Relaxed point defects in K2CeO3 (C2/m)

Each is one defect in a periodic cell, named by the atoms that it adds and removes. Nearby atoms may have rearranged, and its site needn't be the most stable one. Unless it was free, the lattice is the bulk crystal's, which may come from another functional.

One O vacancy (Ce8K16O23, charge +1, atomic moments summing to 0.7 μB), loosely relaxed in r2SCAN:
47
Lattice="-5.2485 -5.4071 6.2253 -5.2485 5.4071 6.2253 -7.2844 -5.4071 -6.1821" pbc="T T T"
Ce -8.515 -3.656 -2.978
O -7.045 -2.222 -2.078
O -7.644 -5.423 -1.871
O -10.256 -7.499 -1.845
O -10.305 -3.34 -1.795
K -12.525 -7.07 0.037
K -12.516 -3.743 0.036
K -6.289 -3.713 0.009
K -9.395 -5.452 0.069
K -3.133 -1.675 0.057
K -9.495 -1.646 0.094
K -6.217 0.04 0.086
O -8.582 -7.536 1.896
O -8.561 -3.303 1.927
O -5.422 -2.088 1.912
O -11.673 -2.05 1.93
O -8.07 -0.001 1.944
O -1.775 -0.003 1.894
O -11.157 -5.41 1.985
K -13.575 -5.45 3.148
K -7.317 -5.386 3.075
Ce -4.194 -3.59 3.126
Ce -10.457 -3.538 3.137
Ce -13.595 -1.826 3.141
Ce -7.327 -1.806 3.135
K -4.21 -0.012 3.107
Ce -7.322 1.795 3.139
Ce -10.327 -7.096 3.237
K -10.488 0.07 3.159
O -12.358 -3.326 4.345
O -9.266 -2.039 4.33
O -6.582 -0.013 4.334
O -6.134 3.323 4.323
O -16.007 -5.405 4.358
O -9.678 -5.366 4.389
O -6.106 -3.31 4.355
O -9.22 2.112 4.373
K -14.447 -3.776 6.131
K -5.37 5.284 6.106
K -8.371 -3.711 6.214
K -11.5 -1.646 6.226
K -8.377 0.032 6.237
O -10.685 -3.318 8.131
O -7.519 -2.132 8.149
O -10.174 0.021 8.137
O -7.514 2.078 8.145
Ce -9.479 -1.787 9.319

One Ce vacancy (Ce7K16O24, charge -4), loosely relaxed in r2SCAN:
47
Lattice="-5.2485 -5.4071 6.2253 -5.2485 5.4071 6.2253 -7.2844 -5.4071 -6.1821" pbc="T T T"
K -7.177 -5.275 -6.017
O -10.337 -7.483 -1.854
O -7.522 -5.825 -1.665
O -6.788 -1.817 -1.673
O -10.699 -3.204 -1.606
K -9.507 -5.28 -0.139
K -6.391 -3.772 -0.059
K -9.253 -1.691 -0.102
K -3.24 -1.783 -0.01
O -11.232 -8.607 1.672
O -1.878 -0.419 1.688
O -8.41 -7.467 1.928
O -11.222 -5.355 1.868
O -8.502 -3.306 1.87
O -11.594 -2.076 1.917
O -5.422 -2.07 1.912
O -8.07 -0.029 1.906
Ce -10.501 -7.239 3.101
K -13.589 -5.594 3.147
K -7.321 -5.384 3.122
Ce -10.466 -3.617 3.106
Ce -4.19 -3.614 3.144
Ce -13.589 -1.765 3.145
Ce -7.323 -1.798 3.124
K -10.594 0.07 3.113
K -4.056 0.071 3.136
Ce -7.321 1.814 3.124
O -9.642 -5.315 4.307
O -12.338 -3.451 4.323
O -9.228 -2.07 4.335
O -6.579 -0.03 4.343
O -9.229 1.985 4.324
O -6.243 3.348 4.323
O -15.961 -5.354 4.422
O -6.149 -3.305 4.383
K -14.51 -3.653 6.208
K -8.496 0.042 6.201
K -11.404 -5.368 6.266
K -8.26 -3.772 6.31
K -11.414 -1.779 6.262
K -5.385 1.751 6.264
K -5.402 -1.689 6.354
O -7.866 -1.813 7.922
O -10.666 -3.424 8.145
O -10.25 0.088 8.167
O -7.559 1.954 8.154
Ce -9.401 -1.839 9.376

One Ce vacancy (Ce7K16O24, charge -3, atomic moments summing to 0.8 μB), loosely relaxed in r2SCAN:
47
Lattice="-5.2485 -5.4071 6.2253 -5.2485 5.4071 6.2253 -7.2844 -5.4071 -6.1821" pbc="T T T"
K -7.187 -5.275 -6.027
O -10.335 -7.482 -1.85
O -7.525 -5.807 -1.661
O -6.772 -1.827 -1.69
O -10.688 -3.204 -1.608
K -9.508 -5.275 -0.137
K -9.285 -1.671 -0.066
K -6.39 -3.784 -0.026
K -3.236 -1.776 -0.001
O -11.236 -8.603 1.671
O -1.878 -0.401 1.693
O -8.43 -7.465 1.93
O -11.214 -5.366 1.877
O -8.513 -3.306 1.877
O -11.607 -2.07 1.914
O -5.421 -2.087 1.918
O -8.073 -0.024 1.91
Ce -10.458 -7.237 3.086
K -13.598 -5.584 3.137
K -7.32 -5.383 3.126
Ce -10.477 -3.601 3.097
Ce -13.592 -1.767 3.15
Ce -7.327 -1.797 3.126
K -10.589 0.061 3.127
K -4.06 0.064 3.127
Ce -7.33 1.799 3.126
Ce -4.18 -3.614 3.152
O -9.661 -5.344 4.293
O -12.357 -3.439 4.318
O -9.231 -2.086 4.334
O -6.58 -0.023 4.339
O -9.227 1.997 4.328
O -6.209 3.342 4.309
O -15.968 -5.367 4.419
O -6.142 -3.304 4.376
K -14.503 -3.66 6.195
K -8.494 0.039 6.196
K -11.402 -5.361 6.284
K -8.264 -3.78 6.289
K -11.412 -1.776 6.251
K -5.383 -1.666 6.316
K -5.389 1.746 6.272
O -7.863 -1.83 7.925
O -10.673 -3.409 8.152
O -10.237 0.056 8.178
O -7.546 1.971 8.159
Ce -9.407 -1.833 9.376

One interstitial O atom (Ce8K16O25, charge -2), loosely relaxed in r2SCAN:
49
Lattice="-5.2485 -5.4071 6.2253 -5.2485 5.4071 6.2253 -7.2844 -5.4071 -6.1821" pbc="T T T"
Ce -8.362 -3.593 -3.063
O -10.226 -7.486 -1.915
O -7.627 -5.418 -1.89
O -10.212 -3.336 -1.802
O -7.181 -2.109 -1.806
K -3.061 -1.7 -0.096
K -9.391 -5.451 0.055
K -6.322 -3.785 0.061
K -9.407 -1.66 0.071
K -6.28 -0.25 0.065
O -11.657 -2.027 1.808
O -11.726 -8.74 1.95
O -11.261 -5.369 1.921
O -8.527 -3.388 1.908
O -5.367 -2.123 1.902
O -1.804 -0.001 1.859
O -8.761 -7.19 2.035
O -8.206 -0.321 2.056
Ce -7.324 1.816 2.835
Ce -10.448 -3.602 3.074
Ce -4.165 -3.587 3.087
Ce -13.564 -1.795 3.062
Ce -10.487 -7.192 3.206
K -13.581 -5.378 3.227
K -7.31 -5.379 3.188
Ce -7.317 -1.831 3.202
K -10.486 -0.01 3.189
K -4.162 -0.019 3.163
O -12.348 -3.246 4.157
O -6.545 -0.022 4.296
O -9.29 2.068 4.313
O -6.105 3.369 4.28
O -15.967 -5.355 4.382
O -9.756 -5.35 4.381
O -6.037 -3.337 4.392
O -9.265 -2.134 4.38
K -5.266 1.681 6.139
K -5.254 -5.373 6.203
K -11.364 -1.702 6.15
K -8.379 0.097 6.166
K -8.431 -3.74 6.299
K -14.886 -3.646 6.319
K -5.303 -1.641 6.281
O -12.575 -3.6 7.104
O -7.436 -2.042 8.139
O -10.152 0.049 8.12
O -7.497 2.072 8.053
O -10.265 -3.289 8.228
Ce -9.409 -1.783 9.38

One interstitial O atom (Ce8K16O25, charge -1, atomic moments summing to 0.9 μB), loosely relaxed in r2SCAN:
49
Lattice="-5.2485 -5.4071 6.2253 -5.2485 5.4071 6.2253 -7.2844 -5.4071 -6.1821" pbc="T T T"
Ce -8.378 -3.647 -3.062
O -10.217 -7.563 -1.868
O -7.597 -5.44 -1.894
O -10.246 -3.356 -1.835
O -7.216 -2.093 -1.786
K -9.365 -1.687 0.013
K -3.201 -1.674 0.03
K -12.564 -7.097 0.089
K -9.356 -5.58 0.063
K -6.319 -3.741 0.067
O -11.649 -2.064 1.846
O -11.25 -5.397 1.94
O -8.489 -3.366 1.87
O -5.353 -2.127 1.909
O -1.797 -0.052 1.896
O -11.758 -8.752 1.984
O -8.924 -7.346 2.034
O -8.096 -0.119 1.964
Ce -10.422 -3.623 3.041
Ce -7.337 1.804 3.049
K -7.335 -5.458 3.067
Ce -4.174 -3.636 3.116
Ce -13.55 -1.843 3.119
Ce -7.279 -1.821 3.111
K -10.459 -0.003 3.11
K -13.604 -5.41 3.183
K -4.156 -0.073 3.187
Ce -10.576 -7.208 3.288
O -12.286 -3.311 4.219
O -6.08 -3.36 4.344
O -9.175 -2.123 4.284
O -6.561 -0.004 4.295
O -6.139 3.309 4.273
O -15.997 -5.438 4.366
O -9.75 -5.365 4.373
O -9.268 2.041 4.386
K -11.116 -1.519 5.986
K -11.608 -5.122 6.245
K -8.358 -3.766 6.227
K -8.299 0.092 6.232
K -5.221 1.666 6.166
K -5.303 5.342 6.178
K -14.871 -3.759 6.366
O -12.684 -2.865 7.244
O -7.478 -2.1 8.117
O -10.132 0.005 8.116
O -7.496 2.062 8.096
O -10.37 -3.413 8.194
Ce -9.425 -1.848 9.316

One interstitial K atom (Ce8K17O24, charge +1), loosely relaxed in r2SCAN:
49
Lattice="-5.2485 -5.4071 6.2253 -5.2485 5.4071 6.2253 -7.2844 -5.4071 -6.1821" pbc="T T T"
Ce -8.325 -3.585 -3.063
O -10.258 -7.526 -1.92
O -10.262 -3.284 -1.916
O -7.121 -2.069 -1.902
O -7.683 -5.404 -1.764
K -10.107 -5.405 -0.482
K -5.908 -3.532 -0.16
K -9.359 -1.689 0.01
K -3.11 -1.657 0.053
K -12.345 0.004 0.163
K -7.688 -5.406 0.958
O -11.653 -8.743 1.944
O -11.131 -5.405 1.892
O -11.653 -2.07 1.939
O -5.392 -2.078 1.891
O -8.053 0.002 1.946
O -1.733 0.004 1.908
O -8.532 -7.525 1.956
O -8.532 -3.286 1.957
K -4.208 0.002 2.955
Ce -10.439 -7.206 3.095
K -13.577 -5.405 3.141
Ce -10.44 -3.604 3.098
Ce -4.205 -3.603 3.095
Ce -7.295 -1.784 3.133
Ce -7.297 1.788 3.134
Ce -13.568 -1.814 3.161
K -10.445 0 3.177
K -7.248 -5.404 3.735
O -16.006 -5.407 4.307
O -9.762 -5.404 4.331
O -12.369 -3.332 4.325
O -9.192 -2.118 4.347
O -6.548 0.002 4.341
O -9.191 2.12 4.348
O -6.06 -3.253 4.354
O -6.056 3.259 4.352
K -11.153 -1.873 6.066
K -11.577 -5.402 6.2
K -14.612 -3.716 6.237
K -8.361 -3.748 6.28
K -5.377 -1.71 6.3
K -8.339 0.001 6.276
K -5.383 1.709 6.3
O -10.644 -3.327 8.12
O -7.513 -2.083 8.105
O -10.302 0.001 8.121
O -7.515 2.088 8.109
Ce -9.448 -1.801 9.318

One interstitial Ce atom (Ce9K16O24, charge +4), loosely relaxed in r2SCAN:
49
Lattice="-5.2485 -5.4071 6.2253 -5.2485 5.4071 6.2253 -7.2844 -5.4071 -6.1821" pbc="T T T"
Ce -8.391 -3.586 -2.957
O -10.359 -3.334 -1.903
O -7.556 -5.5 -1.819
O -7.172 -2.058 -1.727
O -9.624 -7.869 -1.418
K -0.538 -0.319 -0.291
K -12.376 -3.707 0.036
K -9.358 -1.67 -0.001
K -9.431 -5.27 0.06
K -6.281 -3.725 0.085
K -3.259 -1.747 0.104
K -6.059 -0.266 0.184
O -8.282 0.632 1.281
O -8.726 -7.391 1.816
O -8.389 -3.322 1.9
O -11.214 -5.37 2.028
O -5.258 -2.18 2.029
O -11.551 -2.105 1.963
O -1.798 0.001 1.995
O -11.824 -8.604 2.157
K -7.252 -5.51 2.974
Ce -10.302 -3.64 3.091
Ce -13.441 -1.74 3.073
K -10.345 0.007 3.056
Ce -4.044 -3.715 3.161
Ce -7.145 -2.024 3.208
Ce -7.399 1.789 3.217
Ce -10.575 -7.156 3.271
K -13.582 -5.352 3.357
K -4.092 -0.168 3.356
O -6.611 -0.059 4.128
O -16.123 -5.597 4.333
O -9.65 -5.403 4.337
O -9.003 -2.156 4.277
O -6.112 3.164 4.256
O -5.904 -3.394 4.435
O -9.243 2.081 4.354
O -12.096 -3.252 4.526
K -10.704 -1.185 5.882
K -8.41 -3.791 6.285
Ce -13.203 -2.986 6.323
K -5.422 -1.62 6.433
K -8.033 0.197 6.359
K -15.967 -4.216 6.476
O -11.229 -3.048 7.743
O -7.569 -2.082 8.149
O -10.006 0.067 8.114
O -7.443 2.15 8.196
Ce -9.457 -1.854 9.235

One interstitial Ce atom (Ce9K16O24, charge +3, atomic moments summing to 1 μB), loosely relaxed in r2SCAN:
49
Lattice="-5.2485 -5.4071 6.2253 -5.2485 5.4071 6.2253 -7.2844 -5.4071 -6.1821" pbc="T T T"
Ce -8.387 -3.579 -2.962
O -10.346 -3.347 -1.893
O -7.552 -5.482 -1.826
O -7.17 -2.05 -1.728
O -9.675 -7.852 -1.46
K -0.523 -0.3 -0.275
K -9.434 -5.315 0.049
K -12.393 -3.715 0.033
K -9.365 -1.679 -0.002
K -6.28 -3.726 0.079
K -3.244 -1.735 0.101
K -6.046 -0.264 0.176
O -8.274 0.549 1.327
O -8.728 -7.369 1.866
O -8.398 -3.326 1.885
O -11.559 -2.075 1.927
O -11.22 -5.371 2.019
O -5.272 -2.161 2.016
O -1.799 -0.002 1.994
O -11.828 -8.613 2.145
K -7.254 -5.495 2.994
Ce -10.313 -3.626 3.08
Ce -13.443 -1.762 3.095
K -10.352 0.016 3.07
Ce -4.035 -3.701 3.156
Ce -7.162 -1.997 3.193
Ce -7.4 1.794 3.215
Ce -10.552 -7.168 3.268
K -4.1 -0.146 3.322
K -13.58 -5.349 3.354
O -6.595 -0.074 4.178
O -16.121 -5.606 4.334
O -9.645 -5.392 4.336
O -9.015 -2.134 4.269
O -6.112 3.19 4.281
O -5.934 -3.379 4.424
O -9.278 2.08 4.395
O -12.073 -3.244 4.464
K -10.729 -1.203 5.888
K -8.42 -3.773 6.279
Ce -13.191 -3.031 6.352
K -5.412 -1.623 6.419
K -8.051 0.181 6.367
K -15.943 -4.215 6.473
O -11.114 -3.087 7.778
O -10.021 0.066 8.113
O -7.573 -2.077 8.151
O -7.413 2.147 8.167
Ce -9.484 -1.866 9.241

O in place of one K atom (Ce8K15O25, charge +1, atomic moments summing to 1.7 μB), loosely relaxed in r2SCAN:
48
Lattice="-5.2485 -5.4071 6.2253 -5.2485 5.4071 6.2253 -7.2844 -5.4071 -6.1821" pbc="T T T"
Ce -8.35 -3.566 -3.053
O -10.158 -7.506 -1.954
O -7.622 -5.402 -1.863
O -10.269 -3.335 -1.811
O -7.136 -2.055 -1.848
K -9.528 -5.483 -0.029
K -6.228 -3.718 0.02
K -9.396 -1.646 0.001
K -3.06 -1.642 -0.025
K -12.395 -0.018 0.192
O -8.537 -7.426 1.925
O -8.497 -3.237 1.934
O -11.668 -2.043 1.929
O -8.139 0.035 1.871
O -1.775 0.007 1.926
O -11.675 -8.742 2.026
O -11.128 -5.308 2.029
O -5.449 -2.171 2.06
Ce -4.029 -3.659 2.984
Ce -7.422 -1.661 3.036
Ce -10.5 -7.182 3.136
K -13.552 -5.421 3.105
K -7.306 -5.344 3.113
Ce -13.507 -1.766 3.123
Ce -7.372 1.9 3.107
Ce -10.421 -3.589 3.183
K -4.212 -0.03 3.188
K -10.45 0.033 3.26
O -6.673 0.059 4.207
O -12.33 -3.28 4.348
O -9.247 2.162 4.324
O -9.695 -5.369 4.363
O -15.999 -5.334 4.352
O -9.149 -2.074 4.382
O -6.114 3.36 4.36
O -6.115 -3.402 4.716
O -5.437 -2.429 5.231
K -11.558 -5.347 6.211
K -5.252 1.516 6.23
K -14.793 -3.654 6.299
K -11.543 -1.622 6.276
K -8.182 -0.2 6.313
K -8.487 -3.737 6.364
O -10.13 0.033 8.138
O -7.477 2.046 8.054
O -10.698 -3.301 8.169
O -7.632 -2.103 8.231
Ce -9.456 -1.843 9.418

O in place of one K atom (Ce8K15O25, charge +3), loosely relaxed in r2SCAN:
48
Lattice="-5.2485 -5.4071 6.2253 -5.2485 5.4071 6.2253 -7.2844 -5.4071 -6.1821" pbc="T T T"
Ce -8.268 -3.66 -3.093
O -10.292 -3.244 -1.984
O -10.333 -7.514 -1.887
O -7.621 -5.434 -1.864
O -7.175 -2.112 -1.853
K -9.453 -5.438 0.041
K -6.268 -3.775 -0.001
K -9.546 -1.746 0.086
K -3.119 -1.611 0.07
O -5.408 -2.066 1.844
O -8.575 -7.536 1.943
O -8.557 -3.354 1.929
O -8.155 -0.009 1.868
O -11.634 -8.64 2
O -11.246 -5.42 2.007
O -11.611 -2.239 1.988
O -1.759 -0.054 1.984
Ce -7.527 1.718 3.042
K -7.287 -5.432 3.063
Ce -4.253 -3.455 3.057
Ce -7.391 -1.818 3.06
K -10.535 -0.037 3.066
K -4.227 0.027 3.103
Ce -10.514 -7.193 3.192
K -13.678 -5.426 3.233
Ce -10.461 -3.617 3.192
Ce -13.598 -1.832 3.17
O -6.14 -3.209 4.191
O -6.674 0.084 4.227
O -9.701 -5.379 4.355
O -12.454 -3.316 4.376
O -9.221 -2.113 4.354
O -9.234 2.11 4.379
O -16.432 -5.517 4.775
O -5.765 3.93 4.781
K -7.951 -3.884 6.064
K -11.545 -5.389 6.24
K -11.52 -1.698 6.236
K -5.278 -1.699 6.221
K -8.405 0.012 6.176
K -5.278 1.696 6.236
K -14.893 -3.734 6.325
O -7.475 -2.113 8.021
O -10.058 -0.045 8.209
O -7.585 2.053 8.166
O -10.783 -3.23 8.301
Ce -9.301 -1.898 9.092
O -10.308 -0.484 11.683

O in place of one K atom (Ce8K15O25, charge -1), loosely relaxed in r2SCAN:
48
Lattice="-5.2485 -5.4071 6.2253 -5.2485 5.4071 6.2253 -7.2844 -5.4071 -6.1821" pbc="T T T"
Ce -8.358 -3.575 -2.993
O -10.069 -7.49 -1.937
O -7.61 -5.383 -1.816
O -10.293 -3.328 -1.761
O -7.153 -2.028 -1.804
K -9.594 -5.549 -0.057
K -3.045 -1.63 -0.018
K -12.512 -10.559 0.101
K -12.522 -3.815 0.06
K -6.243 -3.699 0.058
K -9.41 -1.646 0.088
O -8.607 -7.509 1.884
O -11.605 -2.062 1.93
O -8.068 0 1.941
O -1.784 0.046 1.946
O -11.127 -5.316 2.031
O -8.489 -3.237 1.98
O -5.395 -2.084 1.969
O -11.675 -8.748 2.083
K -7.375 -5.477 2.9
K -13.563 -5.392 3.125
Ce -4.129 -3.569 3.133
Ce -13.513 -1.786 3.112
Ce -7.365 1.843 3.119
Ce -10.5 -7.181 3.162
Ce -10.384 -3.573 3.182
Ce -7.28 -1.734 3.209
K -10.434 0.02 3.238
K -4.201 -0.017 3.223
O -6.35 -3.748 4.254
O -6.642 0.161 4.291
O -9.678 -5.39 4.38
O -15.971 -5.33 4.397
O -12.296 -3.295 4.361
O -9.163 -2.029 4.421
O -9.268 2.158 4.361
O -6.142 3.363 4.36
O -5.616 -2.585 4.834
K -11.469 -1.642 6.243
K -11.517 -5.359 6.261
K -14.808 -3.683 6.299
K -8.301 -3.685 6.298
K -8.156 -0.125 6.376
O -7.494 2.086 8.099
O -10.663 -3.282 8.169
O -10.113 0.024 8.159
O -7.611 -2.088 8.28
Ce -9.472 -1.789 9.435

O in place of one K atom (Ce8K15O25, charge -3), loosely relaxed in r2SCAN:
48
Lattice="-5.2485 -5.4071 6.2253 -5.2485 5.4071 6.2253 -7.2844 -5.4071 -6.1821" pbc="T T T"
Ce -8.36 -3.582 -2.904
O -10.106 -7.539 -2.024
O -7.606 -5.411 -1.768
O -10.284 -3.384 -1.658
O -7.161 -2.032 -1.72
K -2.918 -1.607 -0.088
K -9.634 -5.639 -0.049
K -12.502 -3.823 0.036
K -6.201 -0.13 0.143
K -6.294 -3.701 0.151
K -9.434 -1.651 0.2
O -8.672 -7.505 1.825
O -11.59 -2.087 1.937
O -5.191 -1.999 1.884
O -8.134 0.135 1.852
O -1.723 0.066 1.933
O -11.129 -5.364 2.042
O -8.491 -3.313 2.046
O -11.693 -8.729 2.15
K -7.362 -5.544 2.874
Ce -4.054 -3.641 2.877
Ce -7.378 1.795 3.028
K -13.539 -5.439 3.103
Ce -13.483 -1.793 3.071
Ce -10.484 -7.201 3.192
Ce -10.367 -3.594 3.195
K -10.415 0.005 3.19
K -4.149 0.002 3.188
Ce -7.13 -1.916 3.565
O -5.933 -3.784 3.768
O -6.538 0.259 4.195
O -6.163 3.349 4.336
O -15.939 -5.376 4.375
O -9.651 -5.427 4.418
O -12.37 -3.318 4.355
O -9.372 -2.082 4.436
O -9.291 2.147 4.371
O -6.71 -2.119 5.495
K -5.344 -4.442 6.148
K -14.594 -3.745 6.143
K -11.446 -1.658 6.206
K -8.062 -0.152 6.317
K -8.527 -3.668 6.443
O -10.037 -0.121 8.007
O -7.321 2.067 7.972
O -10.628 -3.278 8.143
O -7.603 -2.139 8.425
Ce -9.486 -1.791 9.498

O in place of one K atom (Ce8K15O25, charge +2, atomic moments summing to 0.9 μB), loosely relaxed in r2SCAN:
48
Lattice="-5.2485 -5.4071 6.2253 -5.2485 5.4071 6.2253 -7.2844 -5.4071 -6.1821" pbc="T T T"
Ce -8.266 -3.672 -3.106
O -10.32 -3.229 -1.974
O -10.324 -7.518 -1.894
O -7.624 -5.429 -1.86
O -7.192 -2.119 -1.859
K -9.442 -5.441 0.05
K -6.269 -3.772 -0.008
K -9.52 -1.773 0.103
K -3.15 -1.606 0.063
O -5.409 -2.042 1.822
O -8.561 -7.533 1.939
O -8.538 -3.362 1.94
O -8.163 0.007 1.856
O -11.641 -8.652 2.006
O -11.259 -5.421 1.999
O -11.65 -2.206 1.991
O -1.772 -0.02 1.967
Ce -4.255 -3.432 3.029
Ce -7.527 1.706 3.037
K -7.297 -5.438 3.069
Ce -13.577 -1.826 3.141
Ce -7.394 -1.822 3.058
K -10.533 -0.042 3.07
K -4.227 0.028 3.107
Ce -10.513 -7.173 3.197
K -13.68 -5.419 3.248
Ce -10.479 -3.631 3.194
O -6.102 -3.237 4.181
O -6.655 0.076 4.233
O -9.204 -2.093 4.345
O -9.691 -5.416 4.355
O -12.447 -3.33 4.374
O -9.218 2.09 4.378
O -16.447 -5.528 4.843
O -5.765 3.966 4.864
K -7.965 -3.882 6.046
K -11.542 -5.375 6.233
K -11.525 -1.699 6.216
K -5.265 -1.709 6.217
K -8.402 0.012 6.162
K -14.882 -3.713 6.332
K -5.292 1.662 6.272
O -7.482 -2.088 7.995
O -7.598 2.047 8.138
O -10.068 -0.056 8.213
O -10.762 -3.239 8.272
Ce -9.297 -1.909 9.076
O -10.3 -0.478 11.74

O in place of one K atom (Ce8K15O25, charge -2, atomic moments summing to 0.9 μB), loosely relaxed in r2SCAN:
48
Lattice="-5.2485 -5.4071 6.2253 -5.2485 5.4071 6.2253 -7.2844 -5.4071 -6.1821" pbc="T T T"
Ce -8.372 -3.617 -2.976
O -10.104 -7.574 -1.936
O -4.104 -3.216 -1.888
O -7.624 -5.43 -1.799
O -7.175 -2.049 -1.789
O -10.288 -3.38 -1.726
K -9.662 -5.632 -0.068
K -3.08 -1.658 -0.013
K -12.507 -10.678 0.068
K -12.54 -3.853 0.054
K -6.225 -3.712 0.055
K -9.365 -1.684 0.099
K -6.175 0.027 0.096
O -8.669 -7.486 1.829
O -11.626 -2.068 1.931
O -5.366 -2.052 1.949
O -8.065 0.009 1.918
O -11.148 -5.307 2.04
O -8.486 -3.263 1.999
O -1.803 -0.003 1.952
O -11.718 -8.792 2.07
K -7.352 -5.473 2.892
Ce -10.546 -7.19 3.141
K -13.577 -5.427 3.113
Ce -4.17 -3.626 3.115
Ce -13.547 -1.849 3.115
Ce -7.411 1.883 3.059
Ce -10.365 -3.567 3.192
K -10.425 -0.001 3.229
Ce -7.218 -1.781 3.284
K -4.241 -0.043 3.301
O -6.097 -3.678 4.142
O -6.727 0.378 4.276
O -15.95 -5.421 4.391
O -9.665 -5.398 4.362
O -12.318 -3.334 4.372
O -9.199 -2.053 4.44
O -6.137 3.397 4.355
O -5.975 -1.563 5.149
K -14.71 -3.767 6.246
K -8.036 -3.644 6.198
K -11.414 -1.657 6.213
K -8.066 -0.216 6.399
O -10.662 -3.296 8.15
O -10.083 -0.032 8.105
O -7.473 2.052 8.071
O -7.601 -2.149 8.31
Ce -9.475 -1.846 9.433

O in place of one Ce atom (Ce7K16O25, charge +2, atomic moments summing to 1.7 μB), loosely relaxed in r2SCAN:
48
Lattice="-5.2485 -5.4071 6.2253 -5.2485 5.4071 6.2253 -7.2844 -5.4071 -6.1821" pbc="T T T"
O -9.812 -2.957 -3.071
O -7.538 -3.818 -2.615
O -10.239 -7.422 -1.944
O -10.301 -3.257 -1.852
O -7.255 -2.651 -1.94
O -7.478 -4.948 -1.827
K -12.324 -6.933 -0.159
K -3.224 -1.764 -0.106
K -9.35 -5.383 0.004
K -9.507 -1.628 0.115
K -12.468 -10.501 0.208
K -6.317 -3.692 0.252
O -11.192 -8.524 1.553
O -1.896 -0.401 1.682
O -11.235 -5.355 1.846
O -8.402 -7.409 1.853
O -8.563 -3.296 1.923
O -11.653 -2.09 1.855
O -8.049 -0.017 1.867
O -5.41 -2.018 1.959
Ce -10.394 -7.222 2.895
Ce -13.647 -1.845 2.922
K -10.497 0.038 2.957
K -4.125 0.077 3.034
Ce -10.497 -3.593 3.113
Ce -4.208 -3.501 3.131
Ce -7.391 1.783 3.054
K -13.601 -5.584 3.179
Ce -7.376 -1.792 3.158
K -7.424 -5.325 3.259
O -9.265 2.045 4.185
O -9.865 -5.469 4.271
O -16.055 -5.439 4.34
O -12.441 -3.283 4.257
O -6.63 0.039 4.292
O -6.107 -3.262 4.364
O -9.264 -2.091 4.39
O -6.246 3.331 4.371
K -14.473 -3.697 6.1
K -8.583 0.174 6.055
K -11.518 -1.658 6.182
K -5.428 1.678 6.257
K -11.347 -5.29 6.375
K -8.255 -3.701 6.377
O -10.611 -3.189 8.14
O -10.254 0.061 8.116
O -7.576 1.918 8.114
Ce -9.794 -1.598 9.415

O in place of one Ce atom (Ce7K16O25, charge +4, atomic moments summing to 1.7 μB), loosely relaxed in r2SCAN:
48
Lattice="-5.2485 -5.4071 6.2253 -5.2485 5.4071 6.2253 -7.2844 -5.4071 -6.1821" pbc="T T T"
O -8.498 -5.263 -2.998
O -9.816 -2.94 -3.031
O -6.979 -2.656 -2.452
O -10.195 -7.549 -1.911
O -10.228 -3.19 -1.79
K -12.295 -6.957 -0.106
K -9.246 -5.305 -0.097
K -6.327 -3.514 0.031
K -3.115 -1.662 0.031
K -12.564 -10.675 0.142
K -9.618 -1.55 0.247
O -11.389 -8.684 1.671
O -8.42 -7.466 1.861
O -11.048 -5.393 1.921
O -8.546 -3.257 1.941
O -11.721 -2.113 2.009
O -5.407 -2.025 1.955
O -1.812 -0.153 1.998
O -8.117 0.017 1.997
O -12.577 -8.591 2.496
Ce -10.172 -7.068 3.061
Ce -4.281 -3.548 3.105
Ce -13.613 -2.242 3.105
K -13.608 -5.794 3.151
K -7.347 -5.3 3.189
Ce -10.392 -3.571 3.196
Ce -7.359 -1.761 3.183
K -4.138 0.046 3.189
Ce -7.349 1.752 3.152
K -10.699 0.112 3.254
O -16.107 -5.415 4.344
O -6.593 0.028 4.346
O -9.229 2.176 4.307
O -9.706 -5.388 4.401
O -12.378 -3.486 4.393
O -6.102 -3.252 4.378
O -9.282 -2.06 4.409
O -6.217 3.348 4.442
K -8.544 0.185 6.117
K -14.581 -3.787 6.227
K -11.506 -1.766 6.304
K -5.319 1.64 6.277
K -11.4 -5.264 6.399
K -8.268 -3.572 6.408
O -10.27 0.045 8.105
O -7.559 1.862 8.092
O -10.62 -3.242 8.244
Ce -9.777 -1.62 9.44

O in place of one Ce atom (Ce7K16O25, charge -2), loosely relaxed in r2SCAN:
48
Lattice="-5.2485 -5.4071 6.2253 -5.2485 5.4071 6.2253 -7.2844 -5.4071 -6.1821" pbc="T T T"
O -9.52 -3.24 -3.503
O -10.019 -3.085 -2.107
O -10.372 -7.481 -1.834
O -7.557 -5.829 -1.705
O -6.751 -1.805 -1.625
K -6.428 -3.796 -0.073
K -9.419 -5.393 -0.022
K -3.334 -1.83 -0.003
K -9.289 -1.653 -0.014
K -12.537 -7.079 0.084
K -12.457 -10.583 0.293
O -11.222 -8.589 1.7
O -1.909 -0.519 1.67
O -11.252 -5.349 1.877
O -8.503 -3.316 1.872
O -11.575 -2.106 1.86
O -5.426 -2.073 1.929
O -8.071 -0.026 1.907
Ce -10.529 -7.249 3.133
Ce -10.475 -3.613 3.108
Ce -4.197 -3.544 3.143
Ce -13.589 -1.778 3.141
Ce -7.348 -1.822 3.125
K -10.614 0.049 3.112
K -4.056 0.085 3.116
Ce -7.394 1.776 3.144
K -7.366 -5.38 3.152
K -13.596 -5.578 3.309
O -9.66 -5.304 4.318
O -12.346 -3.441 4.322
O -6.567 -0.008 4.342
O -16.109 -5.448 4.411
O -6.133 -3.315 4.37
O -9.195 -2.072 4.376
O -9.211 1.914 4.352
O -6.161 3.326 4.42
K -14.513 -3.658 6.21
K -11.451 -1.811 6.223
K -8.476 -0.045 6.197
K -11.378 -5.338 6.305
K -8.265 -3.83 6.265
K -5.529 1.689 6.398
O -7.645 -1.975 8.108
O -10.255 -0.004 8.128
O -10.624 -3.301 8.217
O -13.618 -2.092 8.179
O -7.622 1.854 8.172
Ce -9.688 -1.686 9.393
